Relaxed structures: P-3m1 Ta2C(01-11) on P63/mcm Hf5Si3(10-10)

5 cells of Ta2C(01-11) on 2 of Hf5Si3(10-10), with [5-4-13] along [1-213]; the film is strained by +1.1% and −2.9% in the plane and +1.0% along its normal. The learned potential PET-MAD placed the film on the substrate, for up to three pairs of terminations. DFT then relaxed up to 6 Å on each side of the interface, with the rest of the substrate held and the rest of the film rigid, and the same atoms of each slab alone.

The interface (25 C, 40 Hf, 24 Si and 50 Ta atoms), relaxed in r2SCAN+rVV10:
139
Lattice="5.4561 7.8458 0 -5.4561 7.8458 0 0 0 38.4" pbc="T T F"
Si -4.097 6.977 7.421
Si 1.359 6.978 7.421
Si -1.358 8.716 7.425
Si 4.098 8.716 7.425
Hf -1.368 5.982 7.502
Hf 4.088 5.982 7.502
Hf -4.091 9.712 7.504
Hf 1.365 9.712 7.504
Hf -1.363 2.942 9.075
Hf 1.364 4.902 9.074
Hf -1.363 10.788 9.075
Hf 1.364 12.748 9.074
Hf 0 0.001 9.686
Hf -2.728 7.846 9.682
Hf 0 7.847 9.686
Hf 2.728 7.846 9.682
Si 1.368 2.39 10.072
Si -1.363 5.456 10.07
Si 1.368 10.236 10.072
Si -1.363 13.302 10.07
Si -4.09 6.304 11.542
Si 1.366 6.304 11.542
Si -1.364 9.386 11.544
Si 4.092 9.386 11.544
Hf -2.728 3.924 11.938
Hf 0 3.922 11.939
Hf 2.728 3.924 11.938
Hf -0.001 11.768 11.939
Hf -1.364 6.855 12.483
Hf 4.092 6.855 12.483
Hf -4.092 8.836 12.483
Hf 1.364 8.836 12.483
Hf -1.364 1.981 14.199
Si 1.364 3.064 14.199
Si -1.364 4.782 14.199
Hf 1.364 5.865 14.199
Hf -1.364 9.827 14.199
Si 1.364 10.91 14.199
Si -1.364 12.628 14.199
Hf 1.364 13.71 14.199
Hf -1.376 6.848 15.924
Hf 4.097 6.866 15.88
Hf 1.365 8.84 15.868
Hf -4.085 8.872 15.974
Hf -2.718 3.92 16.46
Hf 0.001 3.927 16.49
Hf 2.716 3.934 16.47
Hf -0.005 11.784 16.459
Si -4.105 6.362 16.816
Si 1.347 6.387 16.793
Si 4.099 9.335 16.842
Si -1.327 9.351 16.839
Si 1.408 10.179 18.299
Si -1.416 13.345 18.322
Si -1.413 5.443 18.398
Si 1.41 2.443 18.532
Hf -2.732 7.835 18.791
Hf 2.738 7.855 18.839
Hf -0.04 8 18.946
Hf 0.02 15.525 18.936
Hf 1.291 5.158 19.093
Hf -1.389 10.887 19.124
Hf 1.361 12.649 19.063
Hf -1.266 2.765 19.202
Ta 1.437 10.159 20.988
C 0.028 11.788 21.144
C 0.017 8.576 21.323
Ta -4.006 8.776 21.261
Ta -1.457 13.372 21.338
C -0.027 15.044 21.333
C -0.117 2.42 21.402
Ta 1.462 3.825 21.41
C 0.061 5.457 21.411
Ta 1.487 7.042 21.389
Ta 1.478 13.54 21.489
Ta -1.443 7.026 21.603
Ta 3.931 8.671 21.621
Ta -1.515 4.032 21.711
Ta -1.448 10.129 21.716
Ta 0.234 11.788 23.488
Ta 0.193 2.374 23.611
Ta 0.234 5.512 23.646
Ta 0.252 8.646 23.576
Ta 0.189 14.954 23.577
C -1.253 13.347 23.711
C -1.283 3.955 23.817
C -1.257 7.095 23.775
C 4.159 8.659 23.779
C -1.245 10.216 23.797
Ta 2.716 3.957 23.987
Ta -2.781 5.535 24.027
Ta 2.708 7.056 24.004
Ta -2.779 8.635 23.998
Ta 2.666 10.22 24.007
Ta -0.975 3.95 25.938
Ta -0.975 7.088 25.938
Ta 4.481 8.657 25.938
Ta -0.975 10.226 25.938
Ta -0.975 13.364 25.938
C -2.483 5.509 26.16
C 2.973 7.078 26.16
C -2.483 8.648 26.16
C 2.973 10.217 26.16
C -2.483 11.786 26.16
Ta 1.465 2.36 26.385
Ta 1.465 5.498 26.385
Ta -3.991 7.067 26.385
Ta 1.465 8.636 26.385
Ta 1.465 11.775 26.385
Ta -2.209 5.507 28.34
Ta 3.248 7.076 28.34
Ta -2.209 8.646 28.34
Ta 3.248 10.215 28.34
Ta -2.209 11.784 28.34
C 1.748 5.507 28.55
C -3.709 7.076 28.55
C 1.748 8.645 28.55
C -3.709 10.214 28.55
C 1.748 11.783 28.55
Ta 0.244 0.797 28.711
Ta 0.245 3.936 28.711
Ta 0.245 7.074 28.711
Ta 0.245 10.212 28.711
Ta 0.244 13.351 28.711
Ta 1.911 5.505 30.662
Ta -3.545 7.074 30.662
Ta 1.911 8.643 30.662
Ta -3.545 10.212 30.662
Ta 1.911 11.782 30.662
C 0.445 0.799 30.995
Ta -0.98 2.369 30.98
C 0.445 3.938 30.995
Ta -0.98 5.507 30.98
C 0.444 7.076 30.995
Ta 4.476 7.076 30.98
Ta -0.98 8.645 30.98
C 0.445 10.214 30.995
Ta -0.98 11.784 30.98
C 0.445 13.353 30.995

The strained slab of P-3m1 Ta2C(01-11) alone (25 C and 50 Ta atoms), relaxed in r2SCAN+rVV10:
75
Lattice="5.4561 7.8458 0 -5.4561 7.8458 0 0 0 23.04" pbc="T T F"
C -0.034 2.412 6.65
C -0.034 5.551 6.65
C -0.034 8.689 6.65
C -0.034 11.827 6.65
C -0.034 14.966 6.65
Ta 1.43 3.982 6.687
Ta 1.43 7.12 6.687
Ta -4.026 8.69 6.687
Ta 1.43 10.259 6.687
Ta 1.43 13.397 6.687
Ta -1.482 3.98 7.019
Ta -1.482 7.118 7.019
Ta 3.974 8.688 7.019
Ta -1.482 10.257 7.02
Ta -1.482 13.395 7.019
Ta 0.22 2.411 8.952
Ta 0.22 5.55 8.952
Ta 0.22 8.688 8.952
Ta 0.22 11.826 8.952
Ta 0.22 14.964 8.952
C -1.279 3.98 9.151
C -1.28 7.118 9.151
C 4.177 8.687 9.151
C -1.279 10.256 9.151
C -1.28 13.395 9.151
Ta 2.674 3.978 9.361
Ta -2.782 5.548 9.361
Ta 2.674 7.117 9.361
Ta -2.782 8.686 9.361
Ta 2.674 10.255 9.361
Ta -0.989 3.985 11.298
Ta -0.989 7.123 11.298
Ta 4.468 8.692 11.298
Ta -0.988 10.261 11.298
Ta -0.988 13.4 11.298
C -2.497 5.545 11.519
C 2.959 7.114 11.519
C -2.497 8.683 11.519
C 2.959 10.252 11.519
C -2.497 11.821 11.519
Ta 1.451 2.395 11.744
Ta 1.451 5.533 11.744
Ta -4.005 7.103 11.744
Ta 1.451 8.672 11.744
Ta 1.451 11.81 11.744
Ta -2.223 5.542 13.699
Ta 3.234 7.111 13.699
Ta -2.223 8.681 13.699
Ta 3.234 10.25 13.699
Ta -2.222 11.819 13.699
C 1.734 5.542 13.91
C -3.722 7.111 13.91
C 1.734 8.68 13.91
C -3.722 10.249 13.91
C 1.734 11.819 13.91
Ta 0.231 0.833 14.07
Ta 0.231 3.971 14.07
Ta 0.231 7.109 14.07
Ta 0.231 10.248 14.07
Ta 0.231 13.386 14.07
Ta 1.897 5.54 16.022
Ta -3.559 7.109 16.022
Ta 1.897 8.678 16.022
Ta -3.559 10.248 16.022
Ta 1.897 11.817 16.022
Ta -0.994 2.404 16.339
Ta -0.994 5.542 16.339
Ta 4.462 7.111 16.339
Ta -0.994 8.681 16.339
Ta -0.994 11.819 16.339
C 0.431 0.835 16.354
C 0.431 3.973 16.354
C 0.431 7.111 16.354
C 0.431 10.249 16.354
C 0.431 13.388 16.354

The interface (25 C, 40 Hf, 24 Si and 50 Ta atoms), relaxed in r2SCAN+rVV10:
139
Lattice="5.4561 7.8458 0 -5.4561 7.8458 0 0 0 38.4" pbc="T T F"
Si -1.366 5.475 7.349
Si -1.366 13.321 7.349
Si 1.361 2.375 7.351
Si 1.361 10.221 7.351
Hf -0.002 7.847 7.721
Hf 5.454 7.847 7.721
Hf -2.729 7.853 7.72
Hf 2.727 7.853 7.72
Hf -1.365 2.916 8.192
Hf 1.362 4.935 8.184
Hf -1.365 10.761 8.192
Hf 1.362 12.781 8.184
Hf -1.366 5.891 10.015
Hf 4.09 5.891 10.015
Si -4.092 6.966 9.969
Si 1.364 6.966 9.969
Si -1.364 8.727 9.971
Si 4.092 8.727 9.971
Hf -4.093 9.805 10.017
Hf 1.364 9.805 10.017
Hf -1.363 2.935 11.702
Hf 1.364 4.912 11.703
Hf -1.363 10.781 11.702
Hf 1.364 12.758 11.703
Hf 0 0 12.25
Hf -2.728 7.846 12.25
Hf 0 7.846 12.25
Hf 2.728 7.846 12.25
Si 1.364 2.391 12.639
Si -1.364 5.455 12.639
Si 1.364 10.237 12.639
Si -1.364 13.301 12.639
Si -4.092 6.314 14.126
Si 1.364 6.314 14.126
Si -1.364 9.378 14.126
Si 4.092 9.378 14.126
Hf 0.005 3.917 14.536
Hf -0.011 11.776 14.505
Hf -2.731 11.758 14.586
Hf 2.721 11.771 14.573
Hf 1.348 8.823 15.048
Hf -1.353 6.871 15.053
Hf 4.099 6.857 15.091
Hf -4.095 8.818 15.08
Hf 1.364 5.851 16.705
Si 1.218 10.914 16.732
Si 1.31 2.991 16.85
Si -1.318 4.841 16.774
Hf -4.096 5.91 16.799
Hf -1.412 9.723 16.803
Hf 4.108 9.774 16.778
Si -1.223 12.603 16.815
Hf 1.385 8.817 18.359
Hf -1.618 6.769 18.695
Hf 3.966 6.798 18.727
Hf 2.752 11.65 18.778
Hf 2.766 4.103 18.914
Hf -4.279 8.919 18.877
Hf 0.001 4.048 19.139
Si 1.151 6.368 19.201
Hf 0.076 11.344 19.256
Si 4.068 9.392 19.432
Si -1.717 9.365 19.473
Si 1.158 14.016 19.536
Ta 2.329 9.399 21.314
C 0.972 1.433 21.447
C 0.934 4.535 21.448
Ta -3.038 4.685 21.423
Ta 2.412 6.184 21.392
Ta -2.972 7.766 21.366
Ta -3.046 10.822 21.406
C 0.886 10.987 21.503
C 0.971 7.786 21.562
Ta 4.95 7.77 21.627
C 0.973 14.069 21.578
Ta -0.549 2.977 21.739
Ta -0.469 6.178 21.653
Ta -0.477 9.309 21.76
Ta -0.574 12.565 21.758
Ta 1.159 4.611 23.684
Ta -4.279 6.225 23.725
Ta 1.181 7.758 23.732
Ta -4.279 9.321 23.695
Ta 1.157 10.93 23.71
C -0.321 3.045 23.888
C -0.313 6.189 23.867
C 5.127 7.767 23.862
C -0.311 9.339 23.903
C -0.322 12.484 23.903
Ta -1.814 4.625 24.107
Ta 3.634 6.212 24.111
Ta -1.812 7.75 24.105
Ta 3.628 9.32 24.09
Ta -1.823 10.896 24.113
Ta -0.04 3.061 26.048
Ta -0.04 6.199 26.048
Ta -0.04 9.338 26.048
Ta -0.04 12.476 26.048
Ta -0.04 15.614 26.048
C -1.548 4.621 26.269
C 3.908 6.19 26.269
C -1.548 7.759 26.269
C 3.908 9.328 26.269
C -1.548 10.898 26.269
Ta 2.4 4.61 26.495
Ta -3.056 6.179 26.495
Ta 2.4 7.748 26.495
Ta -3.056 9.317 26.495
Ta 2.4 10.886 26.495
Ta -1.274 4.619 28.45
Ta 4.182 6.188 28.45
Ta -1.274 7.757 28.45
Ta 4.182 9.326 28.45
Ta -1.274 10.895 28.45
C 2.683 4.618 28.66
C -2.774 6.188 28.66
C 2.683 7.757 28.66
C -2.774 9.326 28.66
C 2.683 10.895 28.66
Ta 1.179 3.047 28.821
Ta 1.179 6.186 28.821
Ta -4.277 7.755 28.821
Ta 1.179 9.324 28.821
Ta 1.179 12.462 28.821
Ta 2.846 4.617 30.772
Ta -2.61 6.186 30.772
Ta 2.846 7.755 30.772
Ta -2.61 9.324 30.772
Ta 2.846 10.893 30.772
Ta -0.045 1.48 31.089
C 1.379 3.049 31.105
Ta -0.045 4.619 31.089
C 1.379 6.188 31.105
C -4.077 7.757 31.105
Ta -0.045 7.757 31.089
C 1.379 9.326 31.105
Ta -0.045 10.895 31.089
C 1.379 12.464 31.105
Ta -0.045 14.034 31.089

The interface (25 C, 40 Hf, 24 Si and 50 Ta atoms), relaxed in r2SCAN+rVV10:
139
Lattice="5.4561 7.8458 0 -5.4561 7.8458 0 0 0 38.4" pbc="T T F"
Hf -1.361 2.814 7.467
Hf 1.36 5.035 7.467
Hf -1.361 10.66 7.467
Hf 1.36 12.881 7.467
Hf 0.001 0.001 7.913
Hf -2.728 7.845 7.909
Hf 0 7.847 7.913
Hf 2.729 7.845 7.909
Si 1.369 2.407 8.111
Si -1.363 5.44 8.105
Si 1.368 10.253 8.111
Si -1.363 13.286 8.105
Si -4.092 6.341 9.806
Si 1.364 6.341 9.806
Si -1.366 9.35 9.807
Si 4.09 9.35 9.807
Hf -2.729 3.925 10.096
Hf -0.001 3.923 10.098
Hf 2.727 3.925 10.096
Hf -0.001 11.769 10.098
Hf -1.367 6.837 10.688
Hf 4.089 6.837 10.688
Hf -4.094 8.854 10.689
Hf 1.363 8.854 10.689
Hf -1.364 1.981 12.403
Si 1.364 3.064 12.403
Si -1.364 4.782 12.403
Hf 1.364 5.865 12.403
Hf -1.364 9.827 12.403
Si 1.364 10.91 12.403
Si -1.364 12.628 12.403
Hf 1.364 13.71 12.403
Hf -1.364 6.855 14.119
Hf 4.092 6.855 14.119
Hf -4.092 8.836 14.119
Hf 1.364 8.836 14.119
Hf -0.004 3.932 14.644
Hf 2.734 3.933 14.654
Hf 0.006 11.758 14.661
Hf 2.725 11.756 14.659
Si 1.366 6.322 15.039
Si -4.082 6.306 15.119
Si -1.407 9.389 15.084
Si 4.121 9.375 15.069
Si 1.379 2.383 16.487
Si -1.418 5.468 16.484
Si 1.358 10.267 16.539
Si -1.303 13.3 16.489
Hf 2.742 7.841 16.937
Hf -0.01 7.86 16.91
Hf 0.019 0.031 17.042
Hf -2.735 7.887 17.093
Hf 1.361 4.892 17.417
Hf -1.413 2.968 17.493
Hf -1.353 10.831 17.597
Hf 1.364 12.742 17.658
Hf 1.2 2.25 19.148
Hf -1.25 5.805 19.078
Hf 4.045 5.946 19.052
Hf 1.384 9.501 19.082
Si 1.337 6.773 19.167
Si -1.211 8.691 19.228
Si 4.122 8.83 19.297
Si -4.095 7.043 19.428
Ta 2.799 4.321 21.181
Ta 2.905 10.68 21.16
Ta 2.82 7.482 21.277
Ta -2.658 8.959 21.327
C 1.352 2.712 21.375
C -4.107 7.39 21.433
C 1.409 9.115 21.38
Ta -2.635 5.818 21.46
C 1.394 5.852 21.485
Ta -0.056 7.454 21.519
C 1.377 12.136 21.47
Ta -0.075 4.329 21.643
Ta -0.11 10.614 21.555
Ta -0.118 1.13 21.683
Ta -0.096 13.654 21.668
Ta 1.595 2.736 23.586
Ta 1.607 5.891 23.619
Ta 1.601 9.035 23.554
Ta -3.88 7.427 23.651
Ta 1.591 12.114 23.658
C 0.096 1.169 23.809
C 0.108 4.31 23.787
C 0.113 7.45 23.759
C 0.085 10.566 23.752
C 0.09 13.701 23.812
Ta -1.411 2.742 24.005
Ta -1.381 5.886 24.031
Ta 4.045 7.433 24.027
Ta -1.396 8.993 23.978
Ta -1.417 12.13 24.009
Ta 0.384 1.169 25.95
Ta 0.384 4.307 25.95
Ta 0.384 7.445 25.95
Ta 0.384 10.584 25.95
Ta 0.384 13.722 25.95
C -1.124 2.728 26.172
C -1.124 5.867 26.172
C 4.332 7.436 26.172
C -1.124 9.005 26.172
C -1.124 12.143 26.172
Ta -2.632 4.287 26.397
Ta 2.824 5.856 26.397
Ta -2.632 7.425 26.397
Ta 2.824 8.994 26.397
Ta -2.632 10.563 26.397
Ta -0.85 2.726 28.352
Ta -0.85 5.865 28.352
Ta 4.606 7.434 28.352
Ta -0.85 9.003 28.352
Ta -0.85 12.141 28.352
C -2.35 4.295 28.563
C 3.106 5.864 28.563
C -2.35 7.434 28.563
C 3.106 9.003 28.563
C -2.35 10.572 28.563
Ta 1.603 4.293 28.723
Ta -3.853 5.862 28.723
Ta 1.603 7.432 28.723
Ta -3.853 9.001 28.723
Ta 1.603 10.57 28.723
Ta -2.187 4.293 30.674
Ta 3.27 5.862 30.674
Ta -2.187 7.432 30.674
Ta 3.27 9.001 30.674
Ta -2.187 10.57 30.674
Ta 0.378 2.726 30.992
C 1.803 4.295 31.007
C -3.653 5.864 31.007
Ta 0.378 5.865 30.992
Ta -5.078 7.434 30.992
C 1.803 7.434 31.007
C -3.653 9.003 31.007
Ta 0.378 9.003 30.992
C 1.803 10.572 31.007
Ta 0.378 12.141 30.992
